Relaxed structures from a DFT study of Si2H6 adsorbed on amorphous HfO2 with 6.7 OH per nm²

They can include metastable forms and reference structures, such as a clean host or a free molecule. Learned potentials proposed many of the starting structures, and made any amorphous part.

A slab (H20Hf28O63Si2), relaxed in r2SCAN+rVV10 with the first 49 atoms held:
113
Lattice="11.0452 0 0 -0.3012 10.8186 0 0 0 34" pbc="T T F"
H 3.936 6.808 5
O 4.146 7.473 5.655
H 0.503 1.544 6.021
H 2.618 3.776 6.006
O 1.034 0.885 6.479
O 1.971 3.436 6.627
H 6.892 8.544 6.691
O 1.544 9.102 6.869
O 9.528 8.735 7.066
Hf 3.057 7.979 7.209
H 4.377 10.627 7.22
O 2.018 6.307 7.3
O 4.565 9.685 7.311
O 6.901 8.257 7.61
Hf -0.088 9.996 7.559
O 10.165 4.413 7.75
Hf 2.333 1.742 7.914
O 4.261 1.958 7.916
Hf 1.026 4.792 7.981
H 6.879 6.044 7.958
O 9.872 0.572 8.287
O 6.962 5.309 8.578
O 7.571 2.533 8.751
Hf 8.725 8.243 8.782
O 1.72 0.124 8.932
Hf 5.617 9.168 9.042
O 1.548 3.061 9.13
Hf 8.717 4.309 9.109
O 3.958 7.954 9.117
Hf 5.618 2.347 9.356
O 9.403 6.454 9.389
O 10.53 9.066 9.431
O 5.564 0.263 9.567
Hf 8.797 1.012 9.78
O 7.66 9.826 9.836
O 0.983 5.385 9.872
O 5.046 4.194 9.951
O 6.887 7.56 9.973
O 9.74 2.813 10.215
Hf 6.206 5.764 10.69
O 1.466 8.172 10.661
Hf 0.733 10.249 10.7
Hf -0.152 6.857 10.828
Hf 0.517 3.438 10.92
O 7.726 4.499 10.956
O 4.279 2.079 11.061
O 6.846 1.814 11.203
Hf 3.387 7.977 11.179
O 5.192 9.052 11.168
O 9.956 0.162 11.261
O 0.981 1.474 11.335
O 4.175 6.114 11.33
O 2.796 10.174 11.548
Hf 5.159 0.3 11.636
O 10.292 5.041 11.588
Hf 7.384 8.7 11.749
Hf 4.026 4.004 11.763
O 9.405 8.092 11.791
O 2.092 3.869 12.159
O 6.739 6.884 12.471
O 6.689 10.46 12.5
Hf 7.479 3.122 12.611
O 5.771 4.241 12.61
O 0.447 9.903 12.728
O 0.39 6.869 12.917
Hf 10.785 1.063 12.984
O -0.07 3.157 13.202
O 3.016 8.108 13.243
O 8.857 1.723 13.256
O 4.418 0.163 13.526
Hf 10.222 5.152 13.572
O 8.284 4.686 13.807
Hf 10.155 8.593 13.752
O 7.944 8.764 13.84
Hf 2.244 10.083 13.756
H 5.791 4.868 13.918
O 3.195 5.196 14.015
O 1.569 1.226 14.066
O 6.559 1.865 14.1
Hf 7.914 0.132 14.161
Hf 1.859 3.325 14.161
O 3.898 2.858 14.314
Hf 7.414 6.695 14.382
Hf 1.927 6.8 14.375
O 9.633 10.519 14.396
O 9.457 6.834 14.617
O 0.737 5.045 14.821
O 5.873 5.31 14.838
O 0.989 8.617 14.86
Hf 4.925 1.315 15.09
H 10.489 2.574 15.742
O 6.192 10.647 15.676
O 3.102 10.674 15.706
Hf 4.186 4.666 15.801
O 6.601 7.67 15.934
H 6.098 9.708 15.933
H 8.381 1.498 16.249
O 2.956 6.451 16.169
O 2.344 3.591 16.252
H 2.495 10.721 16.45
H 6.027 7.16 16.526
O 5.06 2.8 16.615
H 1.678 4.181 16.624
H 8.022 5.151 16.634
Si 9.498 2.306 16.809
H 3.163 6.911 16.986
H 5.404 2.808 17.509
O 4.904 5.52 17.493
Si 8.62 4.292 17.681
H 10.141 1.512 17.884
H 5.642 5.176 18
H 9.663 5.054 18.41
H 7.538 3.948 18.649

A slab (H20Hf28O63Si2), relaxed in r2SCAN+rVV10 with the first 49 atoms held:
113
Lattice="11.0452 0 0 -0.3012 10.8186 0 0 0 34" pbc="T T F"
H 3.936 6.808 5
O 4.146 7.473 5.655
H 0.503 1.544 6.021
H 2.618 3.776 6.006
O 1.034 0.885 6.479
O 1.971 3.436 6.627
H 6.892 8.544 6.691
O 1.544 9.102 6.869
O 9.528 8.735 7.066
Hf 3.057 7.979 7.209
H 4.377 10.627 7.22
O 2.018 6.307 7.3
O 4.565 9.685 7.311
O 6.901 8.257 7.61
Hf -0.088 9.996 7.559
O 10.165 4.413 7.75
Hf 2.333 1.742 7.914
O 4.261 1.958 7.916
Hf 1.026 4.792 7.981
H 6.879 6.044 7.958
O 9.872 0.572 8.287
O 6.962 5.309 8.578
O 7.571 2.533 8.751
Hf 8.725 8.243 8.782
O 1.72 0.124 8.932
Hf 5.617 9.168 9.042
O 1.548 3.061 9.13
Hf 8.717 4.309 9.109
O 3.958 7.954 9.117
Hf 5.618 2.347 9.356
O 9.403 6.454 9.389
O 10.53 9.066 9.431
O 5.564 0.263 9.567
Hf 8.797 1.012 9.78
O 7.66 9.826 9.836
O 0.983 5.385 9.872
O 5.046 4.194 9.951
O 6.887 7.56 9.973
O 9.74 2.813 10.215
Hf 6.206 5.764 10.69
O 1.466 8.172 10.661
Hf 0.733 10.249 10.7
Hf -0.152 6.857 10.828
Hf 0.517 3.438 10.92
O 7.726 4.499 10.956
O 4.279 2.079 11.061
O 6.846 1.814 11.203
Hf 3.387 7.977 11.179
O 5.192 9.052 11.168
O 9.959 0.159 11.259
O 0.981 1.476 11.334
O 4.175 6.113 11.329
O 2.795 10.173 11.548
Hf 5.16 0.301 11.636
O 10.295 5.039 11.592
Hf 7.384 8.703 11.748
Hf 4.026 4.004 11.766
O 9.405 8.09 11.791
O 2.09 3.869 12.162
O 6.736 6.889 12.47
O 6.688 10.459 12.503
Hf 7.48 3.123 12.611
O 5.772 4.242 12.61
O 0.445 9.902 12.727
O 0.387 6.87 12.918
Hf 10.789 1.064 12.98
O 8.857 1.717 13.24
O -0.071 3.153 13.212
O 3.017 8.106 13.241
O 4.419 0.161 13.524
Hf 10.224 5.148 13.578
O 8.282 4.692 13.808
Hf 10.157 8.589 13.75
O 7.953 8.771 13.84
Hf 2.246 10.082 13.754
H 5.799 4.864 13.925
O 3.203 5.196 14.015
O 1.575 1.22 14.061
O 6.559 1.861 14.097
Hf 7.915 0.137 14.162
Hf 1.861 3.321 14.163
O 3.899 2.856 14.309
Hf 7.418 6.693 14.376
Hf 1.93 6.797 14.373
O 9.644 10.528 14.409
O 9.458 6.834 14.619
O 0.746 5.044 14.816
O 5.883 5.307 14.844
O 0.989 8.613 14.858
Hf 4.925 1.313 15.088
O 6.194 10.648 15.679
O 3.107 10.667 15.704
Hf 4.189 4.666 15.801
H 10.717 2.313 15.941
O 6.624 7.654 15.945
H 6.096 9.709 15.933
H 8.441 1.591 16.092
O 2.958 6.452 16.168
O 2.351 3.587 16.251
H 6.039 7.147 16.529
H 2.502 10.707 16.45
O 5.052 2.797 16.611
H 1.676 4.161 16.631
Si 9.732 1.663 16.84
H 3.164 6.916 16.983
H 9.294 9.287 16.995
H 0.506 10.162 17.193
H 5.461 2.807 17.477
O 4.912 5.529 17.487
Si 10.132 10.369 17.567
H 9.469 2.59 17.975
H 5.656 5.201 17.994
H 10.031 10.309 19.05

A slab (H20Hf28O63Si2), relaxed in r2SCAN+rVV10 with the first 49 atoms held:
113
Lattice="11.0452 0 0 -0.3012 10.8186 0 0 0 34" pbc="T T F"
H 3.936 6.808 5
O 4.146 7.473 5.655
H 0.503 1.544 6.021
H 2.618 3.776 6.006
O 1.034 0.885 6.479
O 1.971 3.436 6.627
H 6.892 8.544 6.691
O 1.544 9.102 6.869
O 9.528 8.735 7.066
Hf 3.057 7.979 7.209
H 4.377 10.627 7.22
O 2.018 6.307 7.3
O 4.565 9.685 7.311
O 6.901 8.257 7.61
Hf -0.088 9.996 7.559
O 10.165 4.413 7.75
Hf 2.333 1.742 7.914
O 4.261 1.958 7.916
Hf 1.026 4.792 7.981
H 6.879 6.044 7.958
O 9.872 0.572 8.287
O 6.962 5.309 8.578
O 7.571 2.533 8.751
Hf 8.725 8.243 8.782
O 1.72 0.124 8.932
Hf 5.617 9.168 9.042
O 1.548 3.061 9.13
Hf 8.717 4.309 9.109
O 3.958 7.954 9.117
Hf 5.618 2.347 9.356
O 9.403 6.454 9.389
O 10.53 9.066 9.431
O 5.564 0.263 9.567
Hf 8.797 1.012 9.78
O 7.66 9.826 9.836
O 0.983 5.385 9.872
O 5.046 4.194 9.951
O 6.887 7.56 9.973
O 9.74 2.813 10.215
Hf 6.206 5.764 10.69
O 1.466 8.172 10.661
Hf 0.733 10.249 10.7
Hf -0.152 6.857 10.828
Hf 0.517 3.438 10.92
O 7.726 4.499 10.956
O 4.279 2.079 11.061
O 6.846 1.814 11.203
Hf 3.387 7.977 11.179
O 5.192 9.052 11.168
O 9.959 0.159 11.259
O 0.982 1.476 11.334
O 4.175 6.113 11.329
O 2.794 10.174 11.548
Hf 5.16 0.301 11.636
O 10.295 5.039 11.592
Hf 7.384 8.703 11.748
Hf 4.026 4.004 11.766
O 9.405 8.09 11.791
O 2.09 3.869 12.162
O 6.736 6.889 12.47
O 6.688 10.459 12.502
Hf 7.48 3.123 12.611
O 5.772 4.242 12.61
O 0.446 9.902 12.727
O 0.387 6.87 12.918
Hf 10.789 1.064 12.98
O 8.857 1.716 13.239
O -0.071 3.154 13.211
O 3.017 8.106 13.241
O 4.42 0.159 13.524
Hf 10.224 5.148 13.578
O 8.282 4.692 13.808
Hf 10.157 8.589 13.75
O 7.953 8.771 13.84
Hf 2.245 10.082 13.754
H 5.799 4.864 13.925
O 3.204 5.196 14.015
O 1.574 1.221 14.062
O 6.56 1.862 14.096
Hf 7.915 0.137 14.162
Hf 1.861 3.321 14.163
O 3.899 2.856 14.308
Hf 7.418 6.693 14.376
Hf 1.93 6.797 14.373
O 9.644 10.528 14.409
O 9.458 6.834 14.619
O 0.746 5.044 14.816
O 5.883 5.307 14.845
O 0.989 8.613 14.857
Hf 4.925 1.314 15.088
O 6.195 10.65 15.68
O 3.106 10.671 15.704
Hf 4.189 4.666 15.801
H 10.707 2.338 15.945
O 6.624 7.654 15.945
H 6.098 9.711 15.935
H 8.437 1.6 16.086
O 2.958 6.452 16.168
O 2.35 3.587 16.25
H 2.501 10.718 16.45
H 6.039 7.148 16.529
O 5.051 2.797 16.61
H 1.676 4.161 16.631
Si 9.725 1.677 16.839
H 3.164 6.915 16.984
H 9.284 9.304 17.006
H 0.503 10.174 17.153
H 5.461 2.808 17.476
O 4.913 5.529 17.487
Si 10.138 10.385 17.559
H 9.452 2.598 17.976
H 5.657 5.201 17.994
H 10.068 10.329 19.044

A slab (H20Hf28O63Si2), relaxed in r2SCAN+rVV10 with the first 49 atoms held:
113
Lattice="11.0452 0 0 -0.3012 10.8186 0 0 0 34" pbc="T T F"
H 3.936 6.808 5
O 4.146 7.473 5.655
H 0.503 1.544 6.021
H 2.618 3.776 6.006
O 1.034 0.885 6.479
O 1.971 3.436 6.627
H 6.892 8.544 6.691
O 1.544 9.102 6.869
O 9.528 8.735 7.066
Hf 3.057 7.979 7.209
H 4.377 10.627 7.22
O 2.018 6.307 7.3
O 4.565 9.685 7.311
O 6.901 8.257 7.61
Hf -0.088 9.996 7.559
O 10.165 4.413 7.75
Hf 2.333 1.742 7.914
O 4.261 1.958 7.916
Hf 1.026 4.792 7.981
H 6.879 6.044 7.958
O 9.872 0.572 8.287
O 6.962 5.309 8.578
O 7.571 2.533 8.751
Hf 8.725 8.243 8.782
O 1.72 0.124 8.932
Hf 5.617 9.168 9.042
O 1.548 3.061 9.13
Hf 8.717 4.309 9.109
O 3.958 7.954 9.117
Hf 5.618 2.347 9.356
O 9.403 6.454 9.389
O 10.53 9.066 9.431
O 5.564 0.263 9.567
Hf 8.797 1.012 9.78
O 7.66 9.826 9.836
O 0.983 5.385 9.872
O 5.046 4.194 9.951
O 6.887 7.56 9.973
O 9.74 2.813 10.215
Hf 6.206 5.764 10.69
O 1.466 8.172 10.661
Hf 0.733 10.249 10.7
Hf -0.152 6.857 10.828
Hf 0.517 3.438 10.92
O 7.726 4.499 10.956
O 4.279 2.079 11.061
O 6.846 1.814 11.203
Hf 3.387 7.977 11.179
O 5.192 9.052 11.168
O 9.959 0.161 11.259
O 0.984 1.474 11.337
O 4.175 6.113 11.33
O 2.796 10.172 11.547
Hf 5.158 0.301 11.635
O 10.292 5.041 11.589
Hf 7.382 8.702 11.748
Hf 4.027 4.004 11.765
O 9.404 8.092 11.79
O 2.093 3.87 12.159
O 6.734 6.886 12.469
O 6.687 10.46 12.503
Hf 7.48 3.122 12.613
O 5.772 4.237 12.613
O 0.448 9.903 12.728
O 0.388 6.87 12.916
Hf 10.786 1.062 12.982
O -0.07 3.156 13.194
O 3.018 8.108 13.242
O 8.857 1.718 13.251
O 4.413 0.173 13.521
Hf 10.221 5.15 13.573
Hf 10.155 8.59 13.749
O 8.28 4.691 13.806
O 7.945 8.764 13.839
Hf 2.247 10.08 13.755
H 5.798 4.859 13.929
O 3.204 5.197 14.014
O 1.561 1.223 14.08
O 6.565 1.864 14.11
Hf 7.914 0.132 14.162
Hf 1.859 3.322 14.16
O 3.895 2.856 14.314
Hf 7.415 6.691 14.376
Hf 1.93 6.796 14.372
O 9.636 10.519 14.4
O 9.456 6.833 14.617
O 0.745 5.045 14.809
O 5.881 5.303 14.848
O 0.99 8.611 14.857
Hf 4.926 1.314 15.092
H 10.36 2.676 15.66
O 6.191 10.646 15.677
O 3.118 10.656 15.702
Hf 4.184 4.664 15.803
O 6.62 7.652 15.945
H 6.096 9.709 15.939
O 2.337 3.594 16.249
O 2.951 6.448 16.17
H 8.535 1.293 16.4
H 6.035 7.145 16.529
H 2.532 10.68 16.464
O 5.037 2.794 16.618
H 1.67 4.185 16.619
Si 9.794 1.967 16.833
H 0.286 10.164 16.833
H 3.156 6.912 16.985
H 5.426 2.801 17.494
O 4.91 5.528 17.487
Si 0.26 0.452 17.764
H 9.394 2.993 17.834
H 5.66 5.202 17.988
H 1.511 1.18 18.112
H 10.429 10.713 19.016
